Relaxed structures: WSe2 on SnSe

In the stack, the two sheets are strained by up to about 3% to share a cell.

The stack (Se54Sn18W18), relaxed in r2SCAN+rVV10:
90
Lattice="9.9045 0 0 3.14 17.1015 0 0 0 23.6445" pbc="T T F"
Sn 3.091 0.869 7.009
Sn 8.925 2.779 7.032
Sn 4.879 4.673 6.996
Sn 10.728 6.569 7.015
Sn 6.682 8.485 7.012
Sn 2.632 10.382 6.991
Sn 8.49 12.277 7.028
Sn 4.434 14.186 7.003
Sn 10.277 16.083 7.028
Se 9.724 0.084 7.25
Se 5.681 1.965 7.213
Se 1.621 3.862 7.23
Se 7.468 5.781 7.229
Se 3.424 7.668 7.163
Se 9.285 9.566 7.246
Se 5.228 11.485 7.2
Se 11.085 13.375 7.232
Se 7.035 15.266 7.234
Se 2.77 0.996 9.689
Se 8.587 2.933 9.718
Se 4.544 4.807 9.672
Se 10.414 6.694 9.701
Se 6.347 8.649 9.689
Se 2.33 10.507 9.673
Se 8.183 12.421 9.708
Se 4.123 14.333 9.685
Se 9.958 16.219 9.711
Sn 3.743 7.53 9.843
Sn 5.987 1.829 9.901
Sn 1.955 3.702 9.907
Sn 7.791 5.637 9.912
Sn 9.625 9.411 9.921
Sn 5.56 11.358 9.883
Sn 11.43 13.224 9.906
Sn 7.356 15.127 9.92
Sn 3.312 17.027 9.927
Se 3.6 2.083 13.291
Se 6.906 2.074 13.309
Se 10.203 2.074 13.29
Se 1.923 4.937 13.311
Se 5.228 4.928 13.31
Se 8.528 4.922 13.315
Se 3.544 7.775 13.332
Se 6.845 7.766 13.313
Se 10.144 7.778 13.315
Se 5.158 10.607 13.32
Se 8.458 10.621 13.306
Se 11.761 10.621 13.313
Se 3.48 13.46 13.299
Se 6.78 13.466 13.295
Se 10.078 13.472 13.301
Se 5.107 16.32 13.285
Se 8.411 16.328 13.294
Se 11.712 16.317 13.292
W 0.314 0.168 14.961
W 3.612 0.175 14.959
W 6.919 0.168 14.969
W 1.942 3.024 14.968
W 5.245 3.022 14.973
W 8.552 3.017 14.978
W 3.569 5.871 14.989
W 6.871 5.869 14.987
W 10.17 5.875 14.986
W 1.882 8.725 14.991
W 5.192 8.716 14.996
W 8.486 8.724 14.984
W 3.503 11.569 14.982
W 6.803 11.572 14.979
W 10.102 11.574 14.977
W 5.126 14.42 14.963
W 8.423 14.425 14.968
W 11.73 14.418 14.968
Se 3.595 2.07 16.636
Se 6.9 2.067 16.643
Se 10.206 2.065 16.639
Se 3.483 13.477 16.641
Se 6.779 13.479 16.641
Se 10.08 13.48 16.641
Se 5.11 16.324 16.63
Se 8.405 16.328 16.635
Se 11.715 16.321 16.637
Se 1.92 4.918 16.65
Se 5.226 4.915 16.655
Se 8.529 4.915 16.654
Se 3.541 7.771 16.663
Se 6.85 7.768 16.661
Se 10.141 7.775 16.657
Se 5.162 10.625 16.656
Se 8.46 10.629 16.65
Se 11.759 10.63 16.654
